Relaxed structures: Fm-3m SrO(100) on Ia-3 Dy2O3(110)

12 cells of SrO(100) on 2 of Dy2O3(110), with [010] along [001]; the film is strained by +2.6% and −3.2% in the plane and +0.5% along its normal. The learned potential PET-MAD placed the film on the substrate, for up to three pairs of terminations. DFT then relaxed up to 6 Å on each side of the interface, with the rest of the substrate held and the rest of the film rigid, and the same atoms of each slab alone.

The strained slab of Fm-3m SrO(100) alone (84 O and 84 Sr atoms), relaxed in r2SCAN+rVV10:
168
Lattice="6.1025 8.6302 0 -12.205 8.6302 0 0 0 28.8" pbc="T T F"
Sr -0.527 0.619 6.686
O -2.563 2.055 6.746
O 0.997 2.774 6.746
Sr -4.595 3.496 6.686
Sr -1.036 4.215 6.686
O -6.631 4.932 6.746
Sr 2.524 4.934 6.686
O -3.071 5.651 6.746
Sr -8.664 6.373 6.686
O 0.489 6.37 6.746
Sr -5.104 7.092 6.686
O 4.048 7.09 6.746
O -10.699 7.809 6.746
Sr -1.544 7.811 6.686
O -7.139 8.528 6.746
Sr 2.016 8.53 6.686
O -3.58 9.247 6.746
Sr -9.172 9.969 6.686
O -0.02 9.966 6.746
Sr -5.612 10.688 6.686
Sr -2.052 11.407 6.686
O -7.648 12.124 6.746
O -4.088 12.843 6.746
Sr -6.121 14.284 6.686
O -0.527 0.619 9.212
Sr -2.562 2.058 9.238
Sr 0.998 2.777 9.238
O -4.596 3.496 9.212
O -1.036 4.215 9.212
Sr -6.63 4.934 9.238
O 2.524 4.934 9.212
Sr -3.07 5.654 9.238
O -8.664 6.373 9.212
Sr 0.49 6.373 9.238
O -5.104 7.092 9.212
Sr 4.049 7.092 9.238
Sr -10.698 7.811 9.238
O -1.544 7.811 9.212
Sr -7.138 8.53 9.238
O 2.015 8.53 9.212
Sr -3.579 9.249 9.238
O -9.172 9.969 9.212
Sr -0.019 9.969 9.238
O -5.613 10.688 9.212
O -2.053 11.407 9.212
Sr -7.647 12.126 9.238
Sr -4.087 12.845 9.238
O -6.121 14.284 9.212
Sr -0.527 0.62 11.814
O -2.561 2.058 11.814
O 0.999 2.777 11.814
Sr -4.595 3.496 11.814
Sr -1.036 4.216 11.814
O -6.629 4.935 11.814
Sr 2.524 4.935 11.814
O -3.07 5.654 11.814
Sr -8.664 6.373 11.814
O 0.49 6.373 11.814
Sr -5.104 7.092 11.814
O 4.05 7.092 11.814
O -10.698 7.811 11.814
Sr -1.544 7.811 11.814
O -7.138 8.531 11.814
Sr 2.016 8.531 11.814
O -3.578 9.25 11.814
Sr -9.172 9.969 11.814
O -0.018 9.969 11.814
Sr -5.612 10.688 11.814
Sr -2.053 11.407 11.814
O -7.646 12.127 11.814
O -4.087 12.846 11.814
Sr -6.121 14.284 11.814
O -0.527 0.62 14.4
Sr -2.561 2.058 14.4
Sr 0.999 2.777 14.4
O -4.595 3.496 14.4
O -1.036 4.216 14.4
Sr -6.629 4.935 14.4
O 2.524 4.935 14.4
Sr -3.07 5.654 14.4
O -8.664 6.373 14.4
Sr 0.49 6.373 14.4
O -5.104 7.092 14.4
Sr 4.05 7.092 14.4
Sr -10.698 7.811 14.4
O -1.544 7.811 14.4
Sr -7.138 8.531 14.4
O 2.016 8.531 14.4
Sr -3.578 9.25 14.4
O -9.172 9.969 14.4
Sr -0.018 9.969 14.4
O -5.612 10.688 14.4
O -2.053 11.407 14.4
Sr -7.646 12.127 14.4
Sr -4.087 12.846 14.4
O -6.121 14.284 14.4
Sr -0.527 0.62 16.987
O -2.561 2.058 16.987
O 0.999 2.777 16.987
Sr -4.595 3.496 16.987
Sr -1.036 4.216 16.987
O -6.629 4.935 16.987
Sr 2.524 4.935 16.987
O -3.07 5.654 16.987
Sr -8.664 6.373 16.987
O 0.49 6.373 16.987
Sr -5.104 7.092 16.987
O 4.05 7.092 16.987
O -10.698 7.811 16.987
Sr -1.544 7.811 16.987
O -7.138 8.531 16.987
Sr 2.016 8.531 16.987
O -3.578 9.25 16.987
Sr -9.172 9.969 16.987
O -0.018 9.969 16.987
Sr -5.612 10.688 16.987
Sr -2.053 11.407 16.987
O -7.646 12.127 16.987
O -4.087 12.846 16.987
Sr -6.121 14.284 16.987
O -0.529 0.618 19.573
Sr -2.559 2.062 19.573
Sr 1 2.781 19.573
O -4.598 3.494 19.573
O -1.038 4.214 19.573
Sr -6.628 4.939 19.573
O 2.522 4.933 19.573
Sr -3.068 5.658 19.573
O -8.666 6.371 19.573
Sr 0.492 6.377 19.573
O -5.106 7.09 19.573
Sr 4.052 7.096 19.573
Sr -10.696 7.815 19.573
O -1.546 7.81 19.573
Sr -7.136 8.535 19.573
O 2.013 8.529 19.573
Sr -3.577 9.254 19.573
O -9.175 9.967 19.573
Sr -0.017 9.973 19.573
O -5.615 10.686 19.573
O -2.055 11.405 19.573
Sr -7.645 12.13 19.573
Sr -4.085 12.85 19.573
O -6.123 14.282 19.573
Sr -0.527 0.619 22.131
O -2.564 2.052 22.058
O 0.996 2.771 22.058
Sr -4.595 3.496 22.131
Sr -1.035 4.215 22.131
O -6.632 4.928 22.058
Sr 2.525 4.934 22.131
O -3.072 5.648 22.058
Sr -8.663 6.373 22.131
O 0.488 6.367 22.058
Sr -5.104 7.092 22.131
O 4.047 7.086 22.058
O -10.7 7.805 22.058
Sr -1.544 7.811 22.131
O -7.14 8.524 22.058
Sr 2.016 8.53 22.131
O -3.581 9.243 22.058
Sr -9.172 9.969 22.131
O -0.021 9.963 22.058
Sr -5.612 10.688 22.131
Sr -2.052 11.407 22.131
O -7.649 12.12 22.058
O -4.089 12.839 22.058
Sr -6.12 14.284 22.131

The interface (80 Dy, 204 O and 84 Sr atoms), relaxed in r2SCAN+rVV10:
368
Lattice="6.1025 8.6302 0 -12.205 8.6302 0 0 0 50.4" pbc="T T F"
O -3.74 7.994 7.641
O 5.414 7.994 7.641
O -7.06 9.449 7.63
O 2.094 9.449 7.63
O -5.233 5.131 7.713
Dy 1.732 5.115 7.673
Dy -1.32 13.746 7.673
O -8.284 13.761 7.713
O -0.434 5.513 7.838
O -3.485 14.143 7.838
Dy -1.75 7.255 7.892
Dy -7.833 11.553 7.875
Dy 1.32 11.553 7.875
Dy -4.801 15.885 7.892
O 2.042 3.065 7.962
O -2.672 3.267 8.026
O -1.009 11.695 7.962
O -5.723 11.897 8.026
Dy -4.907 9.812 8.052
Dy 4.247 9.812 8.052
Dy -4.766 6.594 9.256
Dy 4.388 6.594 9.256
O -9.911 8.537 9.26
O -0.758 8.537 9.26
O -7.12 6.392 9.386
O 2.034 6.392 9.386
O -0.49 2.267 9.545
Dy -1.495 4.277 9.511
O -3.541 10.897 9.545
Dy -4.546 12.907 9.511
Dy -7.655 8.612 9.576
Dy 1.499 8.612 9.576
O -2.559 6.322 9.664
O -5.611 14.952 9.664
O -5.421 8.723 9.911
O 3.733 8.723 9.911
Dy -10.522 10.642 9.863
Dy -1.368 10.642 9.863
O -8.19 10.804 9.902
O 0.964 10.804 9.902
O -2.567 3.245 11.325
O -5.09 5.603 11.302
Dy -1.329 7.393 11.277
O -5.618 11.875 11.325
O -8.141 14.234 11.302
Dy -4.38 16.023 11.277
O -0.474 5.253 11.408
O -3.526 13.883 11.408
Dy -1.348 1.363 11.488
Dy -7.429 5.671 11.504
Dy 1.725 5.671 11.504
Dy -4.399 9.993 11.488
O 2.048 3.466 11.574
O -8.321 7.826 11.647
O 0.833 7.826 11.647
O -1.004 12.096 11.574
Dy -4.761 3.39 11.726
O -11.358 9.418 11.664
O -2.204 9.418 11.664
Dy -7.813 12.021 11.726
O -5.25 8.624 13.039
O 3.904 8.624 13.039
Dy -1.722 4.454 13.118
O -2.324 6.708 13.128
Dy -4.774 13.084 13.118
O -5.375 15.338 13.128
O -8.427 10.47 13.27
O 0.727 10.47 13.27
Dy 1.526 2.158 13.359
O -0.727 2.476 13.447
Dy -4.577 6.473 13.359
Dy 4.577 6.473 13.359
Dy -1.526 10.788 13.359
O -3.779 11.106 13.447
O -6.83 6.237 13.59
O 2.324 6.237 13.59
Dy -7.431 8.491 13.6
Dy 1.722 8.491 13.6
O -3.904 4.321 13.679
O -6.955 12.951 13.679
Dy -1.329 0.94 14.987
Dy -4.38 9.57 14.987
O 2.199 3.51 15.062
O -0.852 5.114 15.073
O -0.852 12.14 15.062
O -3.904 13.744 15.073
Dy -1.722 7.273 15.227
O -11.208 9.486 15.151
O -2.054 9.486 15.151
Dy -7.825 11.588 15.227
Dy 1.329 11.588 15.227
Dy -4.774 15.904 15.227
O -8.679 7.698 15.304
O 0.475 7.698 15.304
O -4.048 7.374 15.382
O 5.106 7.374 15.382
O -6.577 9.716 15.392
O 2.576 9.716 15.392
Dy -7.825 5.533 15.468
Dy 1.329 5.533 15.468
O -3.779 4.233 16.776
O -6.83 12.863 16.776
O -0.997 2.112 16.865
Dy 1.329 2.297 16.855
O -4.048 10.743 16.865
Dy -1.722 10.927 16.855
O -6.577 6.612 17.007
O 2.576 6.612 17.007
Dy -1.526 4.315 17.096
Dy -7.628 8.63 17.096
Dy 1.526 8.63 17.096
Dy -4.577 12.945 17.096
O -8.679 10.648 17.184
O 0.475 10.648 17.184
Dy -4.38 6.334 17.337
O -2.054 6.518 17.327
Dy -7.431 14.964 17.337
O -5.106 15.148 17.327
O 0.727 4.397 17.416
O -2.324 13.028 17.416
Dy -4.38 3.097 18.724
Dy -7.432 11.727 18.724
O -8.679 7.545 18.799
O 0.475 7.545 18.799
O -11.208 9.887 18.81
O -2.054 9.887 18.81
O -6.577 9.563 18.888
O 2.576 9.563 18.888
Dy -1.329 1.357 18.964
Dy -7.431 5.672 18.964
Dy 1.722 5.672 18.964
O -4.048 7.774 19.041
O 5.106 7.774 19.041
Dy -4.38 9.987 18.964
O -2.199 3.516 19.119
O -5.25 5.12 19.13
O -5.25 12.146 19.119
O -8.301 13.75 19.13
Dy -10.876 7.691 19.205
Dy -1.722 7.691 19.205
O 0.806 4.323 20.528
Dy -7.844 8.774 20.518
O -8.465 11.016 20.539
O -2.175 12.931 20.496
Dy 1.334 8.778 20.641
O 0.754 11.023 20.642
O -5.371 14.79 20.731
Dy 1.495 2.168 20.834
O -2.336 6.154 20.794
Dy 4.564 6.49 20.777
Dy -1.494 10.764 20.832
Dy -4.566 6.47 20.871
O -6.838 6.808 20.919
O 2.323 6.787 20.915
Dy -4.331 12.812 20.99
O -0.746 1.921 21.092
Dy -1.353 4.166 21.104
O -10.012 8.644 21.142
O -3.759 10.556 21.063
O -0.865 8.608 21.205
O -6.868 9.495 22.372
Dy -7.386 5.261 22.459
Dy 1.73 5.265 22.489
O 5.222 7.843 22.497
O -8.153 13.822 22.536
O -5.123 5.162 22.632
O 2.213 9.433 22.606
Dy -7.806 11.647 22.593
O -3.923 7.803 22.656
O -5.598 12.07 22.703
Dy -4.796 15.923 22.698
O 2.129 3.057 22.826
Dy 1.342 11.562 22.821
O -1.011 11.698 22.846
O -3.535 14.037 22.828
O -2.521 3.339 22.93
O -0.465 5.4 22.936
Dy -1.76 7.248 22.877
Dy -4.721 9.868 23.004
Dy -1.654 1.243 23.106
Dy 4.359 6.696 24.13
O -9.845 8.546 24.167
Dy -7.586 8.628 24.161
O 2.09 6.441 24.312
O -7.116 6.471 24.269
O -0.842 8.605 24.336
Dy -4.631 13.019 24.305
Dy -4.876 6.654 24.414
O -3.602 11.055 24.501
O -5.729 14.892 24.533
O -0.236 2.312 24.564
Dy -1.379 4.279 24.567
Dy 1.521 8.572 24.617
O -8.017 10.857 24.631
O -2.781 5.981 24.718
Dy -10.219 10.53 24.742
Dy -1.386 10.66 24.705
O -5.498 8.737 24.807
O 0.862 10.765 24.84
O 3.749 8.678 24.866
O -1.207 4.132 26.847
Sr -3.823 9.102 26.823
Sr -4.835 16.132 26.769
O -9.592 9.842 26.94
O -1.968 11.236 26.896
O -5.235 6.826 26.998
O 1.757 8.333 27.017
Sr 3.355 10.413 26.972
Sr -7.814 11.885 27.091
Sr -6.725 4.763 27.178
Sr 0.344 6.223 27.168
Sr -3.169 5.551 27.286
Sr 3.877 6.936 27.336
Sr -7.219 8.325 27.287
O -6.317 13.935 27.308
O -2.821 14.718 27.333
Sr 0.606 2.557 27.432
O 2.276 4.628 27.364
O -4.604 3.438 27.505
O -1.685 7.753 27.485
O 5.39 8.969 27.487
Sr -0.121 9.776 27.465
O -5.752 10.478 27.475
Sr -4.215 12.558 27.47
O -7.311 8.306 29.717
Sr 2.358 4.7 29.81
O 0.321 6.162 29.773
Sr -5.23 6.909 29.825
O 3.84 6.873 29.798
Sr -1.736 7.63 29.849
Sr -9.395 9.736 29.79
O 3.385 10.47 29.829
O -7.864 11.855 29.839
O -4.222 12.613 29.846
O -0.705 13.369 29.78
Sr -6.287 14.087 29.814
Sr -2.75 14.821 29.8
O 0.776 2.576 29.859
Sr -1.244 4.021 29.894
O -3.207 5.493 29.885
Sr 1.858 8.339 29.882
Sr 5.41 9.001 29.861
O -3.756 9.07 29.898
O -0.154 9.794 29.896
Sr -5.801 10.466 29.866
Sr -2.206 11.173 29.896
Sr 1.385 11.961 29.851
O -4.754 16.227 29.92
Sr 0.827 2.57 32.421
O -1.208 4.008 32.421
O 2.352 4.728 32.421
Sr -3.242 5.447 32.421
Sr 0.318 6.166 32.421
O -5.276 6.885 32.421
Sr 3.878 6.885 32.421
O -1.716 7.604 32.421
Sr -7.31 8.323 32.421
O 1.844 8.323 32.421
Sr -3.75 9.043 32.421
O 5.404 9.043 32.421
O -9.344 9.762 32.421
Sr -0.191 9.762 32.421
O -5.784 10.481 32.421
Sr 3.369 10.481 32.421
O -2.225 11.2 32.421
Sr -7.819 11.919 32.421
O 1.335 11.919 32.421
Sr -4.259 12.639 32.421
Sr -0.699 13.358 32.421
O -6.293 14.077 32.421
O -2.733 14.796 32.421
Sr -4.767 16.234 32.421
O 0.827 2.57 35.007
Sr -1.208 4.008 35.007
Sr 2.352 4.728 35.007
O -3.242 5.447 35.007
O 0.318 6.166 35.007
Sr -5.276 6.885 35.007
O 3.878 6.885 35.007
Sr -1.716 7.604 35.007
O -7.31 8.323 35.007
Sr 1.844 8.323 35.007
O -3.75 9.043 35.007
Sr 5.404 9.043 35.007
Sr -9.344 9.762 35.007
O -0.191 9.762 35.007
Sr -5.784 10.481 35.007
O 3.369 10.481 35.007
Sr -2.225 11.2 35.007
O -7.819 11.919 35.007
Sr 1.335 11.919 35.007
O -4.259 12.639 35.007
O -0.699 13.358 35.007
Sr -6.293 14.077 35.007
Sr -2.733 14.796 35.007
O -4.767 16.234 35.007
Sr 0.827 2.57 37.594
O -1.208 4.008 37.594
O 2.352 4.728 37.594
Sr -3.242 5.447 37.594
Sr 0.318 6.166 37.594
O -5.276 6.885 37.594
Sr 3.878 6.885 37.594
O -1.716 7.604 37.594
Sr -7.31 8.323 37.594
O 1.844 8.323 37.594
Sr -3.75 9.043 37.594
O 5.404 9.043 37.594
O -9.344 9.762 37.594
Sr -0.191 9.762 37.594
O -5.784 10.481 37.594
Sr 3.369 10.481 37.594
O -2.225 11.2 37.594
Sr -7.819 11.919 37.594
O 1.335 11.919 37.594
Sr -4.259 12.639 37.594
Sr -0.699 13.358 37.594
O -6.293 14.077 37.594
O -2.733 14.796 37.594
Sr -4.767 16.234 37.594
O 0.824 2.568 40.179
Sr -1.206 4.012 40.18
Sr 2.354 4.731 40.18
O -3.244 5.445 40.179
O 0.316 6.164 40.179
Sr -5.274 6.889 40.18
O 3.875 6.883 40.179
Sr -1.715 7.608 40.18
O -7.313 8.322 40.179
Sr 1.845 8.327 40.18
O -3.753 9.041 40.179
Sr 5.405 9.046 40.18
Sr -9.343 9.766 40.18
O -0.193 9.76 40.179
Sr -5.783 10.485 40.18
O 3.367 10.479 40.179
Sr -2.223 11.204 40.18
O -7.821 11.917 40.179
Sr 1.337 11.923 40.18
O -4.261 12.637 40.179
O -0.701 13.356 40.179
Sr -6.291 14.081 40.18
Sr -2.732 14.8 40.18
O -4.77 16.233 40.179
Sr 0.827 2.569 42.738
O -1.21 4.002 42.664
O 2.35 4.721 42.664
Sr -3.241 5.446 42.738
Sr 0.318 6.165 42.738
O -5.278 6.879 42.664
Sr 3.878 6.885 42.738
O -1.718 7.598 42.664
Sr -7.31 8.323 42.738
O 1.841 8.317 42.664
Sr -3.75 9.042 42.738
O 5.401 9.036 42.664
O -9.347 9.755 42.664
Sr -0.19 9.761 42.738
O -5.787 10.475 42.664
Sr 3.37 10.48 42.738
O -2.227 11.194 42.664
Sr -7.818 11.919 42.738
O 1.333 11.913 42.664
Sr -4.258 12.638 42.738
Sr -0.699 13.357 42.738
O -6.295 14.071 42.664
O -2.736 14.79 42.664
Sr -4.767 16.234 42.738
